Relaxed point defects in BiLu3O6 (Ia-3)

Each is one defect in a periodic cell, named by the atoms that it adds and removes. Nearby atoms may have rearranged, and its site needn't be the most stable one. Unless it was free, the lattice is the bulk crystal's, which may come from another functional.

Bi in place of one O atom (Bi9Lu24O47, charge +2, atomic moments summing to 0.8 μB), loosely relaxed in r2SCAN:
80
Lattice="0 0 -10.5458 0 10.5458 0 10.5458 0 0" pbc="T T T"
Lu 2.621 4.975 -10.517
Lu 2.646 10.245 -10.522
Lu 5.277 2.668 -10.243
Lu 10.526 7.945 -10.178
O 3.669 1.369 -9.543
O 6.768 4.142 -9.44
O 1.634 6.628 -9.374
O 4.155 8.805 -9.43
O 9.489 1.573 -9.324
O 1.093 3.772 -9.298
O 6.46 7.094 -9.193
O 8.732 9.259 -9.241
O 6.604 1.066 -9.135
O 9.413 6.281 -9.128
O 4.007 4.237 -8.981
O 1.148 9.536 -9.035
Lu 6.214 9.415 -8.909
Bi 2.57 2.687 -7.95
Lu 10.186 0.065 -7.878
Bi 7.887 2.687 -7.913
Lu 0.354 5.286 -7.891
Lu 5.565 5.348 -7.904
Bi 2.594 8.03 -7.856
Bi 8.293 7.578 -7.538
Bi 4.735 0.557 -7.16
O 3.966 6.471 -6.852
O 6.783 9.124 -6.86
O 1.206 1.132 -6.772
O 9.257 4.254 -6.834
O 6.281 3.715 -6.538
O 1.02 6.867 -6.511
O 8.943 1.316 -6.351
O 1.515 4.058 -6.364
O 9.562 9.121 -6.402
O 6.719 6.42 -6.271
O 3.779 9.413 -5.993
Lu 10.505 2.691 -5.582
Lu 5.275 7.891 -5.515
Lu 2.609 5.626 -5.29
Lu 7.877 4.934 -5.233
Lu 7.907 10.252 -5.241
Lu 2.422 0.339 -5.121
Lu 5.301 2.704 -4.875
Lu 10.523 7.914 -4.881
O 3.7 4.052 -4.214
O 6.811 1.273 -4.147
O 8.876 6.593 -4.141
O 1.443 9.319 -4.118
O 0.978 1.582 -3.977
O 9.454 3.81 -4.033
O 4.149 6.816 -4.018
O 6.348 9.054 -3.995
O 3.998 1.139 -3.793
O 1.192 6.344 -3.756
O 6.477 4.174 -3.729
O 9.245 9.488 -3.653
Lu 4.89 5.244 -2.667
Lu 0.3 0.017 -2.578
Lu 5.541 0.05 -2.64
Bi 2.591 2.684 -2.607
Bi 7.914 2.681 -2.639
Lu 10.202 5.298 -2.609
Bi 2.561 7.903 -2.639
Bi 7.918 7.948 -2.6
O 9.347 1.188 -1.585
O 6.469 6.312 -1.551
O 3.99 9.428 -1.606
O 1.228 4.227 -1.527
O 6.397 1.589 -1.277
O 9.461 6.891 -1.262
O 4.157 3.722 -1.24
O 3.62 6.444 -1.188
O 1.058 9.014 -1.204
O 1.549 1.258 -1.086
O 8.995 4.073 -1.061
O 6.675 9.371 -0.77
Lu 5.149 7.773 -0.52
Lu 0.022 2.685 -0.326
Lu 8.031 0.436 -0.094
Lu 7.907 5.635 -0.006

Bi in place of one O atom (Bi9Lu24O47, charge +4, atomic moments summing to 0.8 μB), loosely relaxed in r2SCAN:
80
Lattice="0 0 -10.5458 0 10.5458 0 10.5458 0 0" pbc="T T T"
Lu 2.619 4.952 -10.53
Lu 2.624 10.229 -10.511
Lu 5.253 2.673 -10.218
Lu 10.503 7.939 -10.185
O 6.743 4.108 -9.469
O 1.559 6.555 -9.427
O 4.246 8.894 -9.415
O 3.666 1.277 -9.261
O 9.46 1.566 -9.318
O 1.187 3.65 -9.182
O 6.456 7.038 -9.219
O 8.733 9.253 -9.24
O 9.362 6.295 -9.064
O 6.528 0.999 -9.038
O 4.008 4.233 -8.991
Lu 6.413 9.233 -9.023
O 1.156 9.503 -9.013
Lu 10.208 0.078 -7.879
Bi 7.929 2.726 -7.906
Lu 0.347 5.295 -7.891
Lu 5.568 5.348 -7.909
Bi 2.595 7.964 -7.906
Bi 2.624 2.83 -7.783
Bi 4.806 0.505 -7.458
Bi 8.336 7.568 -7.477
O 6.697 9.272 -6.874
O 1.269 1.19 -6.82
O 9.233 4.273 -6.826
O 3.973 6.447 -6.836
O 6.255 3.682 -6.564
O 1.011 6.889 -6.531
O 8.957 1.329 -6.359
O 9.567 9.135 -6.394
O 1.475 4.105 -6.328
O 6.71 6.452 -6.264
O 3.716 9.456 -6.268
Lu 10.493 2.694 -5.559
Lu 5.246 7.934 -5.552
Lu 2.611 5.662 -5.259
Lu 2.415 0.298 -5.152
Lu 7.873 4.958 -5.205
Lu 7.934 10.268 -5.214
Lu 5.306 2.746 -4.877
Lu 10.528 7.919 -4.866
O 6.794 1.291 -4.184
O 3.694 4.071 -4.22
O 8.887 6.592 -4.149
O 1.476 9.305 -4.112
O 0.981 1.555 -4
O 9.436 3.806 -4.015
O 4.138 6.865 -4.012
O 6.334 9.078 -4.018
O 3.999 1.127 -3.905
O 6.466 4.172 -3.724
O 1.181 6.352 -3.74
O 9.264 9.488 -3.64
Lu 5.53 0.068 -2.668
Lu 4.879 5.251 -2.664
Lu 0.305 0.017 -2.571
Bi 2.581 2.68 -2.633
Bi 7.924 2.696 -2.622
Lu 10.201 5.296 -2.588
Bi 2.536 7.891 -2.616
Bi 7.901 7.944 -2.605
O 9.369 1.2 -1.564
O 6.454 6.327 -1.558
O 3.982 9.448 -1.615
O 1.221 4.194 -1.504
O 6.385 1.582 -1.235
O 4.146 3.686 -1.24
O 3.617 6.424 -1.174
O 9.432 6.879 -1.247
O 1.054 9.036 -1.176
O 1.605 1.276 -1.053
O 8.998 4.056 -1.043
O 6.718 9.358 -0.793
Lu 5.111 7.793 -0.567
Lu 0.038 2.666 -0.295
Lu 8.01 0.482 -0.107
Lu 7.885 5.633 -0.01

Bi in place of one O atom (Bi9Lu24O47, charge -2, atomic moments summing to 0.7 μB), loosely relaxed in r2SCAN:
80
Lattice="0 0 -10.5458 0 10.5458 0 10.5458 0 0" pbc="T T T"
Lu 2.6 5.02 -10.54
Lu 7.947 5.571 -10.486
Lu 5.288 2.747 -10.202
Lu 10.526 7.871 -10.208
O 3.915 1.138 -10.061
O 8.964 9.261 -9.477
O 0.982 3.914 -9.43
O 1.587 6.59 -9.41
O 9.38 1.561 -9.257
O 6.95 4.028 -9.342
O 4.222 4.644 -9.347
O 6.398 6.837 -9.252
O 4.123 8.904 -9.344
O 6.562 0.929 -9.095
O 9.336 6.344 -8.984
O 1.125 9.351 -8.997
Bi 2.132 1.686 -8.526
Lu 4.994 10.445 -8.09
Lu 0.339 5.195 -7.858
Lu 5.575 5.262 -7.857
Bi 2.562 7.929 -7.852
Bi 7.913 7.854 -7.869
Lu 10.107 10.484 -7.899
Bi 7.773 2.545 -7.787
Bi 4.237 2.607 -7.087
O 9.247 4.123 -6.856
O 6.522 9.451 -6.854
O 4.038 6.419 -6.788
O 1.068 0.889 -6.643
O 1.079 6.819 -6.496
O 9.439 8.977 -6.459
O 8.959 1.194 -6.308
O 1.387 4.065 -6.257
O 6.845 6.556 -6.287
O 3.808 9.424 -6.328
O 6.501 3.797 -6.233
Lu 0.005 2.613 -5.58
Lu 5.262 7.942 -5.591
Lu 2.665 5.468 -5.309
Lu 2.637 0.354 -5.244
Lu 7.989 4.978 -5.235
Lu 7.884 10.196 -5.246
Lu 0.028 7.909 -4.94
Lu 5.421 2.759 -4.58
O 1.539 9.34 -4.23
O 6.894 1.216 -4.085
O 9.056 6.551 -4.147
O 1.099 1.564 -3.974
O 9.512 3.767 -4.035
O 3.739 4.078 -3.993
O 4.234 6.831 -4.026
O 6.351 9.008 -4.005
O 4.122 1.076 -3.77
O 1.283 6.323 -3.753
O 9.287 9.444 -3.692
O 6.615 4.29 -3.556
Bi 2.671 7.886 -2.715
Lu 5.621 0 -2.579
Bi 8.013 2.617 -2.572
Lu 4.947 5.326 -2.565
Lu 10.271 5.258 -2.643
Bi 7.921 7.885 -2.62
Lu 0.33 10.533 -2.641
Bi 2.675 2.59 -2.526
O 1.264 4.105 -1.625
O 4.049 9.39 -1.593
O 9.328 1.059 -1.537
O 6.528 6.355 -1.454
O 6.431 1.621 -1.256
O 4.221 3.741 -1.274
O 1.049 8.929 -1.288
O 3.683 6.565 -1.151
O 9.462 6.784 -1.245
O 1.477 1.159 -1.084
O 9.039 4.025 -1.056
O 6.802 9.286 -1.071
Lu 10.542 2.613 -0.272
Lu 5.279 7.855 -0.31
Lu 2.6 10.085 -0.075
Lu 7.928 0.295 -0.015

Bi in place of one Lu atom (Bi9Lu23O48, charge +2), relaxed in r2SCAN:
80
Lattice="0 0 -10.5458 0 10.5458 0 10.5458 0 0" pbc="T T T"
Lu 7.89 5.577 -10.543
Lu 0.002 7.866 -10.258
Lu 5.294 2.611 -10.211
O 9.014 9.291 -9.56
O 1.535 6.445 -9.46
O 6.783 4.002 -9.43
O 3.576 1.329 -9.337
O 9.389 1.602 -9.348
O 6.295 6.78 -9.312
O 4.202 9.068 -9.312
O 1.219 3.571 -9.227
O 1.287 9.375 -9.051
O 6.469 1.078 -9.01
O 9.284 6.35 -8.987
O 3.972 4.079 -8.861
Bi 10.221 10.5 -7.955
Bi 7.886 2.628 -7.871
Bi 2.665 2.67 -7.9
Lu 0.331 5.293 -7.93
Lu 5.612 5.281 -7.87
Bi 2.675 7.873 -7.923
Bi 7.853 7.912 -7.938
Lu 4.936 10.537 -7.888
O 1.383 1.271 -6.927
O 9.344 4.182 -6.816
O 4.056 6.365 -6.807
O 6.498 9.496 -6.807
O 4.101 1.704 -6.592
O 6.374 3.745 -6.494
O 1.703 3.995 -6.488
O 1.103 6.782 -6.526
O 9.363 8.884 -6.477
O 6.842 6.532 -6.381
O 3.718 9.335 -6.372
O 9.028 1.289 -6.23
Lu 10.544 2.68 -5.579
Lu 5.287 7.929 -5.592
Lu 2.625 0.334 -5.254
Lu 7.931 4.967 -5.261
Lu 2.682 5.611 -5.253
Lu 7.907 10.213 -5.245
Lu 5.292 2.679 -4.931
Lu 10.536 7.873 -4.939
O 6.796 1.251 -4.186
O 3.722 4.032 -4.163
O 9.009 6.498 -4.157
O 1.532 9.309 -4.23
O 1.106 1.551 -4.058
O 9.481 3.737 -4.021
O 4.204 6.812 -4.041
O 6.357 9.003 -4.028
O 4.023 1.091 -3.784
O 6.513 4.202 -3.735
O 1.258 6.331 -3.728
O 9.306 9.438 -3.72
Bi 2.642 7.92 -2.652
Lu 0.314 10.532 -2.657
Lu 5.589 10.545 -2.654
Bi 2.645 2.629 -2.632
Bi 7.91 2.639 -2.643
Lu 4.96 5.287 -2.622
Lu 10.229 5.271 -2.615
Bi 7.906 7.905 -2.629
O 9.308 1.094 -1.562
O 4.011 9.487 -1.553
O 1.252 4.179 -1.489
O 6.508 6.359 -1.529
O 1.092 8.993 -1.261
O 6.335 1.552 -1.249
O 4.199 3.739 -1.194
O 9.444 6.792 -1.236
O 1.54 1.23 -1.102
O 9.004 4.018 -1.068
O 3.709 6.527 -1.08
O 6.796 9.315 -1.101
Lu 10.538 2.607 -0.345
Lu 5.27 7.924 -0.332
Lu 7.882 0.333 -0.034
Lu 2.665 4.936 -0.023
Lu 2.614 10.217 -0.029
